Relaxed surfaces of Ba3CoO5 (I4/mcm)

Miller indices refer to the conventional cell with roughly a = 7.4 Å, c = 11.7 Å. A slab's termination, or an adsorbate's site, needn't be the most stable one. Unless it was free, the lattice is the bulk crystal's, which may come from another functional.

A (100) slab with H added as an adsorbate (12 Ba, 4 Co, 1 H and 20 O atoms, net moment 1 μB), relaxed in r2SCAN with the first 12 atoms held:
37
Lattice="7.2796 0 0 0 11.649 0 0 0 24.1571" pbc="T T F"
Ba 1.36 0.005 7.004
Ba 5.911 5.829 7.004
O 2.378 1.995 8.052
O 4.907 3.843 8.074
O 4.893 7.818 8.051
O 2.363 9.665 8.071
O 0.125 0.028 8.918
Co 3.638 2.913 8.946
O 7.146 5.851 8.919
Co 3.632 8.736 8.944
Ba 0.001 2.906 9.283
Ba 7.27 8.731 9.283
O 4.53 1.795 10.037
O 2.747 3.979 10.097
O 2.753 7.639 10.064
O 4.528 9.828 10.078
Ba 2.529 11.617 10.285
Ba 4.844 5.807 10.422
Ba 6.091 0.016 11.265
Ba 1.154 5.779 11.289
O 6.446 3.893 11.507
O 6.419 7.642 11.573
O 0.872 9.859 11.553
O 1.044 1.603 11.901
Ba 3.787 2.975 12.38
Ba 3.594 8.702 12.356
H 1.569 1.062 12.522
O 3.586 0.209 12.723
O 3.536 5.999 12.739
Co 7.254 8.781 12.692
Co 0 2.962 12.956
O 5.947 9.756 13.479
O 1.353 3.954 13.596
O 1.215 7.898 13.643
O 5.95 1.998 13.709
Ba 4.863 0.03 14.636
Ba 2.31 5.909 14.675

A (100) slab with H added as an adsorbate (12 Ba, 4 Co, 1 H and 20 O atoms, net moment 0.1 μB), relaxed in r2SCAN with the first 12 atoms held:
37
Lattice="7.2796 0 0 0 11.649 0 0 0 24.1571" pbc="T T F"
Ba 1.36 0.005 7.004
Ba 5.911 5.829 7.004
O 2.378 1.995 8.052
O 4.907 3.843 8.074
O 4.893 7.818 8.051
O 2.363 9.665 8.071
O 0.125 0.028 8.918
Co 3.638 2.913 8.946
O 7.146 5.851 8.919
Co 3.632 8.736 8.944
Ba 0.001 2.906 9.283
Ba 7.27 8.731 9.283
O 4.481 1.8 10.106
O 2.748 4.018 10.064
O 2.754 7.626 10.064
O 4.485 9.846 10.102
Ba 2.449 0.001 10.291
Ba 4.821 5.818 10.39
Ba 6.134 0.003 11.21
Ba 1.136 5.824 11.235
O 0.942 1.769 11.566
O 6.386 3.976 11.557
O 6.381 7.672 11.565
O 0.932 9.882 11.564
Ba 3.622 3.003 12.376
Ba 3.637 8.642 12.374
Co 0.001 2.87 12.7
O 3.479 5.818 12.743
Co 0.003 8.779 12.699
O 3.384 11.631 13.071
H 2.422 11.626 13.152
O 5.953 1.844 13.489
O 5.96 9.796 13.5
O 1.262 3.774 13.639
O 1.263 7.868 13.628
Ba 2.171 5.823 14.64
Ba 5.234 0 14.768

A (100) slab (12 Ba, 4 Co and 20 O atoms), relaxed in r2SCAN with the first 12 atoms held:
36
Lattice="7.2796 0 0 0 11.649 0 0 0 24.1571" pbc="T T F"
Ba 1.36 0.005 7.004
Ba 5.911 5.829 7.004
O 2.378 1.995 8.052
O 4.907 3.843 8.074
O 4.893 7.818 8.051
O 2.363 9.665 8.071
O 0.125 0.028 8.918
Co 3.638 2.913 8.946
O 7.146 5.851 8.919
Co 3.632 8.736 8.944
Ba 0.001 2.906 9.283
Ba 7.27 8.731 9.283
O 4.514 1.817 10.079
O 2.749 4.003 10.075
O 2.757 7.641 10.078
O 4.52 9.829 10.074
Ba 4.809 5.821 10.407
Ba 2.462 11.646 10.403
Ba 6.102 0.002 11.247
Ba 1.17 5.825 11.249
O 0.88 1.816 11.583
O 6.401 4.006 11.573
O 6.395 7.641 11.581
O 0.872 9.833 11.575
Ba 3.627 2.911 12.371
Ba 3.64 8.74 12.37
Co 7.274 2.912 12.71
O 3.507 5.808 12.736
Co 7.277 8.736 12.711
O 3.766 11.634 12.735
O 6.004 1.99 13.588
O 1.257 3.833 13.598
O 1.268 7.813 13.588
O 6.015 9.654 13.602
Ba 2.273 5.823 14.649
Ba 5.004 11.647 14.649
